Relaxed structures from a DFT study of gaseous IrCp(CO)(PH3); name: carbonyl(cyclopentadienyl)(phosphine)iridium

They can include metastable forms and fragments. An ion may have rearranged or come apart. Learned potentials proposed many of the starting structures.

The neutral form of IrCp(CO)(PH3) (6 C, 8 H, 1 Ir, 1 O and 1 P atoms, singlet), relaxed in ωB97X-D3(BJ):
17
pbc="F F F"
Ir 0.037 0.197 -0.515
C -1.521 -1.35 0.021
C -0.246 -2.013 -0.14
C 0.636 -1.539 0.867
C -0.075 -0.533 1.605
C -1.428 -0.465 1.128
H -2.41 -1.532 -0.581
H -0.017 -2.774 -0.885
H 1.663 -1.857 1.033
H 0.321 0.022 2.456
H -2.223 0.162 1.526
C 0.004 0.557 -2.316
O -0.003 0.806 -3.446
P 1.071 2.125 -0.253
H 0.491 3.126 0.562
H 2.361 2.153 0.327
H 1.339 2.915 -1.388

The cation of IrCp(CO)(PH3) (6 C, 8 H, 1 Ir, 1 O and 1 P atoms, charge +1, doublet), relaxed in ωB97X-D3(BJ):
17
pbc="F F F"
Ir -0.254 0.406 -0.338
C 0.109 -0.632 1.579
C -1.306 -0.615 1.371
C -1.578 -1.302 0.15
C -0.332 -1.818 -0.36
C 0.708 -1.413 0.525
H 0.632 -0.204 2.434
H -2.041 -0.112 2.001
H -2.563 -1.462 -0.289
H -0.206 -2.413 -1.265
H 1.766 -1.648 0.419
C -0.804 0.888 -2.099
O -1.132 1.13 -3.158
P 1.405 1.976 -0.27
H 1.063 3.233 0.264
H 2.519 1.635 0.515
H 2.014 2.352 -1.478

The anion of IrCp(CO)(PH3) (6 C, 8 H, 1 Ir, 1 O and 1 P atoms, charge -1, doublet), relaxed in ωB97X-D3(BJ):
17
pbc="F F F"
Ir 0.062 0.349 -0.725
C -1.66 -1.614 0.453
C -0.449 -2.305 0.237
C 0.612 -1.549 0.811
C 0.035 -0.389 1.431
C -1.376 -0.415 1.165
H -2.638 -1.897 0.056
H -0.328 -3.214 -0.357
H 1.661 -1.843 0.857
H 0.543 0.284 2.124
H -2.108 0.306 1.531
C -0.118 0.622 -2.521
O -0.142 0.952 -3.65
P 1.185 2.188 -0.399
H 0.755 3.275 0.434
H 2.534 2.25 0.086
H 1.432 3.002 -1.533
